LaAgCdSb2 (P3m1)

This crystal was modelled from LaAgCdAs2 (P3m1; itself a constructed crystal) by replacing As by Sb.

Method
VASP relaxed the cell in r2SCAN, with PBE PAW potentials (Ag, Cd, Sb, La), a 450 eV cutoff, Gaussian smearing of 0.02 eV. That geometry also served for TASK (GPAW). A copy was also relaxed with PBEsol (VASP) and the machine-learned potential PET-OMAD-S.

Computing times, on virtual CPUs of a shared Intel Xeon server
Method | k-points | One run
r2SCAN (VASP) | 6×6×4 | not given
PBEsol (VASP) | 6×6×4 | not given
LAK (VASP) | 6×6×4 | not given
TASK (GPAW) | 6×6×4 | 5.4 min on 2 CPUs
HSEsol (VASP) | 4×4×2 | not given
HSE06 (VASP) | 4×4×2 | not given
PET-OMAD-S | n/a | under 1 s on 1 CPU
One run is the wall time to compute the 5-atom cell from scratch, at fixed geometry with those k-points, plus any analysis of its bands, orbitals and charges, which differs between methods.

Spin-orbit coupling is left out of the properties listed below, though the crystal holds Sb. TASK is a meta-GGA for band gaps, whose exchange depends strongly on the kinetic energy density, with LDA correlation.

Structure
data_LaAgCdSb2
_symmetry_space_group_name_H-M 'P3m1'
_symmetry_Int_Tables_number 156
_cell_length_a 4.69
_cell_length_b 4.69
_cell_length_c 7.542
_cell_angle_alpha 90
_cell_angle_beta 90
_cell_angle_gamma 120
loop_
_atom_site_label
_atom_site_fract_x
_atom_site_fract_y
_atom_site_fract_z
Sb1 0.3333 0.6667 0.7441
Sb2 0.6667 0.3333 0.2309
Ag1 0.3333 0.6667 0.3371
Cd1 0.6667 0.3333 0.6099
La1 0 0 0.9994

Cd has 4 Sb at 2.86 to 2.89 Å.

Properties
Property | r2SCAN | PBEsol | PET-OMAD-S | TASK
Band gap (eV) | 0.48 | 0.17 | n/a | 0.91
Formation energy (eV/atom) | −0.665 | −0.523 | −0.520 | n/a
Volume per atom (Å³) | 28.73 | 27.49 | 27.52 | n/a
Harmonic-mean electron mass (m_e) | 0.314 | n/a | n/a | 0.375
Harmonic-mean hole mass (m_e) | 0.18 | n/a | n/a | 0.20
Highest TO phonon at Γ (cm⁻¹) | n/a | 149 | 149 | n/a

In r2SCAN the gap is indirect; the conduction edge is mainly La d.

Stability
At 0 K, PBEsol finds it unstable against strain.